Relaxed structures from a DFT study of the Σ99 (557)[1-10] symmetric tilt grain boundary in fcc Rh

They can include metastable forms and reference structures, such as a clean host or a free molecule. Learned potentials proposed many of the starting structures, and made any amorphous part.

One form of the boundary (Rh64), relaxed in r2SCAN:
64
Lattice="2.6874 0 0 1.3437 13.3699 0 0 0 24.8609" pbc="T T T"
Rh 1.344 11.741 0.166
Rh 2.687 9.461 0.462
Rh 1.344 7.151 0.835
Rh 2.687 4.824 1.298
Rh 1.344 2.548 1.6
Rh 2.687 0.256 2.031
Rh 2.687 11.336 2.497
Rh 1.344 9.056 2.727
Rh 2.687 6.761 3.092
Rh 1.344 4.419 3.583
Rh 2.687 2.152 3.872
Rh 2.687 13.256 4.391
Rh 1.344 11.08 4.907
Rh 2.687 8.747 4.961
Rh 1.344 6.299 5.298
Rh 2.687 4.119 6.026
Rh 1.344 1.816 6.085
Rh 2.687 7.403 7.121
Rh 1.344 9.674 7.157
Rh 2.687 11.994 7.199
Rh 2.687 0.807 8.028
Rh 1.344 3.2 8.284
Rh 2.687 5.407 8.686
Rh 1.344 7.725 9.264
Rh 2.687 10.047 9.447
Rh 1.344 12.303 9.771
Rh 1.344 1.234 10.285
Rh 2.687 3.501 10.611
Rh 1.344 5.793 11.006
Rh 2.687 8.148 11.471
Rh 1.344 10.432 11.746
Rh 2.687 12.713 12.139
Rh 2.687 1.629 12.596
Rh 1.344 3.909 12.893
Rh 2.687 6.219 13.265
Rh 1.344 8.546 13.728
Rh 2.687 10.822 14.031
Rh 1.344 13.114 14.461
Rh 1.344 2.034 14.928
Rh 2.687 4.314 15.157
Rh 1.344 6.609 15.523
Rh 2.687 8.951 16.014
Rh 1.344 11.218 16.303
Rh 1.344 0.114 16.822
Rh 2.687 2.29 17.337
Rh 1.344 4.622 17.392
Rh 2.687 7.071 17.728
Rh 1.344 9.251 18.457
Rh 2.687 11.554 18.515
Rh 1.344 1.376 19.63
Rh 2.687 3.696 19.588
Rh 1.344 5.967 19.551
Rh 1.344 12.563 20.458
Rh 2.687 10.17 20.714
Rh 1.344 7.963 21.116
Rh 2.687 5.645 21.694
Rh 1.344 3.322 21.877
Rh 2.687 1.067 22.202
Rh 2.687 12.136 22.715
Rh 1.344 9.869 23.042
Rh 2.687 7.576 23.436
Rh 1.344 5.222 23.901
Rh 2.687 2.938 24.176
Rh 1.344 0.656 24.569

One form of the boundary (Rh60), relaxed in r2SCAN:
60
Lattice="2.6874 0 0 1.3437 13.3699 0 0 0 23.3015" pbc="T T T"
Rh 1.344 9.466 0.027
Rh 2.687 7.15 0.451
Rh 1.344 4.864 0.818
Rh 2.687 2.546 1.333
Rh 1.344 0.267 1.685
Rh 1.344 11.363 1.89
Rh 2.687 9.069 2.279
Rh 1.344 6.744 2.762
Rh 2.687 4.473 3.091
Rh 1.344 2.182 3.682
Rh 2.687 11.045 4.149
Rh 1.344 13.347 4.062
Rh 1.344 8.632 4.487
Rh 2.687 6.471 5.238
Rh 1.344 4.184 5.287
Rh 1.344 0.945 6.284
Rh 2.687 9.724 6.329
Rh 1.344 11.99 6.376
Rh 2.687 3.08 7.163
Rh 1.344 5.506 7.496
Rh 2.687 7.716 7.89
Rh 1.344 10.025 8.477
Rh 2.687 12.33 8.688
Rh 2.687 1.206 8.912
Rh 1.344 3.514 9.401
Rh 2.687 5.798 9.817
Rh 1.344 8.094 10.212
Rh 2.687 10.447 10.702
Rh 1.344 12.71 11.013
Rh 1.344 1.603 11.251
Rh 2.687 3.904 11.678
Rh 1.344 6.22 12.102
Rh 2.687 8.505 12.469
Rh 1.344 10.823 12.984
Rh 2.687 13.103 13.336
Rh 2.687 2.007 13.541
Rh 1.344 4.301 13.929
Rh 2.687 6.626 14.413
Rh 1.344 8.897 14.742
Rh 2.687 11.188 15.333
Rh 2.687 0.023 15.713
Rh 1.344 2.325 15.799
Rh 2.687 4.738 16.138
Rh 1.344 6.899 16.889
Rh 2.687 9.186 16.938
Rh 2.687 12.425 17.935
Rh 2.687 1.38 18.027
Rh 1.344 3.646 17.979
Rh 1.344 10.289 18.814
Rh 2.687 7.863 19.146
Rh 1.344 5.654 19.541
Rh 2.687 3.345 20.128
Rh 1.344 1.04 20.339
Rh 1.344 12.164 20.563
Rh 2.687 9.856 21.051
Rh 1.344 7.572 21.468
Rh 2.687 5.276 21.863
Rh 1.344 2.923 22.353
Rh 2.687 0.66 22.664
Rh 2.687 11.767 22.902

One form of the boundary (Rh66), relaxed in r2SCAN:
66
Lattice="2.6874 0 0 1.3437 13.3699 0 0 0 25.6204" pbc="T T T"
Rh 1.344 13.073 0.254
Rh 2.687 10.788 0.559
Rh 1.344 8.508 0.875
Rh 2.687 6.204 1.347
Rh 1.344 3.919 1.742
Rh 2.687 1.63 2.071
Rh 2.687 12.685 2.5
Rh 1.344 10.376 2.852
Rh 2.687 8.101 3.175
Rh 1.344 5.802 3.662
Rh 2.687 3.518 4.054
Rh 1.344 1.236 4.346
Rh 1.344 12.286 4.725
Rh 2.687 9.965 5.161
Rh 1.344 7.701 5.468
Rh 2.687 5.414 6.023
Rh 1.344 3.207 6.425
Rh 2.687 0.899 6.578
Rh 2.687 11.826 6.928
Rh 1.344 9.655 7.628
Rh 2.687 7.366 7.683
Rh 2.687 4.221 8.635
Rh 1.344 12.975 8.739
Rh 1.344 1.886 8.76
Rh 1.344 6.323 9.605
Rh 2.687 8.724 9.902
Rh 1.344 10.937 10.278
Rh 2.687 13.244 10.869
Rh 2.687 2.195 11.065
Rh 1.344 4.449 11.347
Rh 2.687 6.767 11.854
Rh 1.344 9.04 12.242
Rh 2.687 11.32 12.616
Rh 2.687 0.296 13.064
Rh 1.344 2.582 13.369
Rh 2.687 4.862 13.685
Rh 1.344 7.166 14.157
Rh 2.687 9.45 14.553
Rh 1.344 11.74 14.881
Rh 1.344 0.685 15.31
Rh 2.687 2.994 15.662
Rh 1.344 5.269 15.985
Rh 2.687 7.567 16.472
Rh 1.344 9.852 16.864
Rh 2.687 12.134 17.156
Rh 2.687 1.084 17.535
Rh 1.344 3.405 17.971
Rh 2.687 5.669 18.279
Rh 1.344 7.956 18.834
Rh 2.687 10.163 19.235
Rh 1.344 12.471 19.388
Rh 1.344 1.544 19.738
Rh 2.687 3.715 20.439
Rh 1.344 6.004 20.493
Rh 1.344 9.149 21.445
Rh 2.687 0.395 21.549
Rh 2.687 11.483 21.57
Rh 2.687 7.047 22.415
Rh 1.344 4.646 22.713
Rh 2.687 2.433 23.088
Rh 1.344 0.126 23.679
Rh 1.344 11.175 23.875
Rh 2.687 8.92 24.157
Rh 1.344 6.603 24.664
Rh 2.687 4.329 25.052
Rh 1.344 2.05 25.426

One form of the boundary (Rh64), relaxed in r2SCAN:
64
Lattice="2.6874 0 0 1.3437 13.3699 0 0 0 24.8007" pbc="T T T"
Rh 1.344 7.835 0.143
Rh 2.687 5.503 0.682
Rh 1.344 3.223 0.794
Rh 2.687 0.939 1.106
Rh 2.687 11.988 1.572
Rh 1.344 9.728 1.963
Rh 2.687 7.43 2.465
Rh 1.344 5.116 2.941
Rh 2.687 2.829 3.077
Rh 1.344 0.561 3.39
Rh 1.344 11.699 3.877
Rh 2.687 9.384 4.228
Rh 1.344 6.983 4.784
Rh 1.344 2.332 5.293
Rh 2.687 4.67 5.264
Rh 2.687 12.956 5.88
Rh 1.344 10.581 6.264
Rh 2.687 8.345 6.6
Rh 2.687 1.44 7.36
Rh 1.344 3.748 7.506
Rh 2.687 5.949 7.625
Rh 1.344 12.345 8.164
Rh 2.687 10.188 8.626
Rh 1.344 7.887 8.78
Rh 1.344 0.689 9.527
Rh 2.687 2.971 9.73
Rh 1.344 5.281 9.986
Rh 2.687 7.421 10.891
Rh 1.344 9.716 10.903
Rh 2.687 12.009 11.165
Rh 2.687 0.988 11.727
Rh 1.344 3.302 12.038
Rh 2.687 5.535 12.544
Rh 1.344 7.867 13.082
Rh 2.687 10.147 13.195
Rh 1.344 12.431 13.506
Rh 1.344 1.382 13.972
Rh 2.687 3.642 14.364
Rh 1.344 5.94 14.865
Rh 2.687 8.254 15.341
Rh 1.344 10.541 15.477
Rh 2.687 12.809 15.791
Rh 2.687 1.671 16.278
Rh 1.344 3.986 16.628
Rh 2.687 6.386 17.184
Rh 1.344 8.7 17.664
Rh 2.687 11.038 17.693
Rh 1.344 0.414 18.28
Rh 2.687 2.788 18.665
Rh 1.344 5.025 19
Rh 1.344 11.93 19.76
Rh 2.687 9.622 19.906
Rh 1.344 7.421 20.025
Rh 2.687 1.025 20.564
Rh 1.344 3.182 21.027
Rh 2.687 5.483 21.18
Rh 2.687 12.681 21.927
Rh 1.344 10.399 22.13
Rh 2.687 8.089 22.386
Rh 2.687 3.654 23.304
Rh 1.344 5.949 23.292
Rh 1.344 1.361 23.565
Rh 1.344 12.382 24.127
Rh 2.687 10.068 24.439

One form of the boundary (Rh62), relaxed in r2SCAN:
62
Lattice="2.6874 0 0 1.3437 13.3699 0 0 0 24.1415" pbc="T T T"
Rh 1.344 13.113 0.081
Rh 2.687 10.768 0.521
Rh 1.344 8.49 0.846
Rh 2.687 6.217 1.201
Rh 1.344 3.926 1.574
Rh 2.687 1.626 1.942
Rh 2.687 12.678 2.353
Rh 1.344 10.386 2.774
Rh 2.687 8.095 3.164
Rh 1.344 5.81 3.503
Rh 2.687 3.526 3.846
Rh 1.344 1.216 4.2
Rh 1.344 12.268 4.679
Rh 2.687 9.989 5.027
Rh 1.344 7.694 5.508
Rh 2.687 5.474 5.875
Rh 1.344 3.188 6.082
Rh 2.687 0.764 6.426
Rh 2.687 11.94 7.14
Rh 1.344 9.632 7.222
Rh 1.344 6.544 8.024
Rh 1.344 1.914 8.255
Rh 2.687 4.205 8.27
Rh 2.687 8.566 9.134
Rh 1.344 11.016 9.404
Rh 2.687 13.239 9.803
Rh 2.687 2.175 10.394
Rh 1.344 4.508 10.584
Rh 2.687 6.745 10.943
Rh 1.344 9.046 11.363
Rh 2.687 11.329 11.726
Rh 2.687 0.257 12.151
Rh 1.344 2.602 12.592
Rh 2.687 4.88 12.917
Rh 1.344 7.153 13.272
Rh 2.687 9.444 13.645
Rh 1.344 11.744 14.013
Rh 1.344 0.692 14.423
Rh 2.687 2.984 14.844
Rh 1.344 5.275 15.234
Rh 2.687 7.56 15.574
Rh 1.344 9.844 15.917
Rh 2.687 12.154 16.271
Rh 2.687 1.102 16.75
Rh 1.344 3.381 17.098
Rh 2.687 5.676 17.579
Rh 1.344 7.895 17.946
Rh 2.687 10.182 18.152
Rh 1.344 12.605 18.497
Rh 1.344 1.43 19.211
Rh 2.687 3.738 19.293
Rh 2.687 6.826 20.095
Rh 1.344 9.165 20.341
Rh 2.687 11.455 20.326
Rh 1.344 4.804 21.205
Rh 2.687 2.354 21.475
Rh 1.344 0.13 21.874
Rh 1.344 11.195 22.465
Rh 2.687 8.862 22.655
Rh 1.344 6.624 23.014
Rh 2.687 4.324 23.434
Rh 1.344 2.041 23.796

The cleaved cell (Rh60, net moment 3.3 μB), relaxed in r2SCAN:
60
Lattice="2.6874 0 0 1.3437 13.3699 0 0 0 36.3015" pbc="T T F"
Rh 2.69 9.696 6.899
Rh 1.346 11.923 7.244
Rh 1.346 0.814 7.581
Rh 2.69 3.125 7.941
Rh 1.346 5.415 8.329
Rh 2.69 7.688 8.613
Rh 1.346 10.002 9.097
Rh 2.69 12.323 9.505
Rh 2.69 1.23 9.818
Rh 1.346 3.525 10.18
Rh 2.69 5.835 10.578
Rh 1.346 8.123 10.928
Rh 2.69 10.43 11.364
Rh 1.346 12.712 11.78
Rh 1.346 1.627 12.085
Rh 2.69 3.917 12.45
Rh 1.346 6.23 12.848
Rh 2.69 8.518 13.207
Rh 1.346 10.822 13.699
Rh 2.69 13.108 14.095
Rh 2.69 2.019 14.358
Rh 1.346 4.325 14.707
Rh 2.69 6.645 15.169
Rh 1.346 8.915 15.489
Rh 2.69 11.211 16.062
Rh 2.69 0.046 16.469
Rh 1.346 2.356 16.594
Rh 2.69 4.781 16.921
Rh 1.346 6.948 17.648
Rh 2.69 9.236 17.693
Rh 2.69 12.436 18.693
Rh 2.69 1.401 18.783
Rh 1.346 3.674 18.76
Rh 1.346 10.303 19.6
Rh 2.69 7.886 19.9
Rh 1.346 5.676 20.324
Rh 2.69 3.368 20.908
Rh 1.346 1.052 21.08
Rh 1.346 12.173 21.349
Rh 2.69 9.867 21.846
Rh 1.346 7.586 22.23
Rh 2.69 5.295 22.651
Rh 1.346 2.948 23.127
Rh 2.69 0.668 23.392
Rh 2.69 11.762 23.709
Rh 1.346 9.474 24.142
Rh 2.69 7.181 24.526
Rh 1.346 4.88 24.941
Rh 2.69 2.571 25.392
Rh 1.346 0.292 25.673
Rh 1.346 11.371 26.002
Rh 2.69 9.073 26.422
Rh 1.346 6.786 26.784
Rh 2.69 4.462 27.209
Rh 1.346 2.139 27.699
Rh 1.346 13.24 27.917
Rh 2.69 10.969 28.264
Rh 1.346 8.67 28.664
Rh 2.69 6.395 29.041
Rh 1.346 4.163 29.402

The cleaved cell (Rh60, net moment 1.5 μB), relaxed in r2SCAN:
60
Lattice="2.6874 0 0 1.3437 13.3699 0 0 0 36.3015" pbc="T T F"
Rh 1.346 8.814 7.02
Rh 2.69 11.181 7.143
Rh 2.69 0.116 7.415
Rh 1.346 2.331 7.666
Rh 1.346 4.775 8.016
Rh 2.69 6.947 8.398
Rh 2.69 9.498 9.104
Rh 1.346 11.783 9.384
Rh 1.346 0.714 9.674
Rh 2.69 3.113 9.883
Rh 1.346 5.417 10.478
Rh 2.69 7.676 10.907
Rh 1.346 9.964 11.32
Rh 2.69 12.262 11.646
Rh 2.69 1.187 11.921
Rh 1.346 3.461 12.274
Rh 2.69 5.747 12.752
Rh 1.346 8.054 13.162
Rh 2.69 10.378 13.61
Rh 1.346 12.665 13.956
Rh 1.346 1.579 14.219
Rh 2.69 3.857 14.6
Rh 1.346 6.175 15.046
Rh 2.69 8.461 15.425
Rh 1.346 10.788 15.894
Rh 2.69 13.071 16.276
Rh 2.69 1.974 16.504
Rh 1.346 4.271 16.859
Rh 2.69 6.601 17.358
Rh 1.346 8.874 17.686
Rh 2.69 11.163 18.252
Rh 0.002 0.004 18.656
Rh 1.346 2.312 18.75
Rh 2.69 4.714 19.077
Rh 1.346 6.883 19.832
Rh 2.69 9.182 19.879
Rh 1.346 3.639 20.939
Rh 2.69 12.421 20.897
Rh 2.69 1.371 20.953
Rh 1.346 10.277 21.761
Rh 2.69 7.85 22.078
Rh 1.346 5.652 22.484
Rh 2.69 3.349 23.097
Rh 1.346 1.041 23.254
Rh 1.346 12.15 23.515
Rh 2.69 9.848 24.014
Rh 1.346 7.576 24.401
Rh 2.69 5.282 24.845
Rh 1.346 2.948 25.323
Rh 2.69 0.681 25.53
Rh 2.69 11.775 25.835
Rh 1.346 9.471 26.284
Rh 2.69 7.184 26.663
Rh 1.346 4.86 27.084
Rh 2.69 2.518 27.632
Rh 1.346 0.259 27.78
Rh 1.346 11.359 28.099
Rh 2.69 9.07 28.536
Rh 1.346 6.798 28.923
Rh 2.69 4.565 29.281
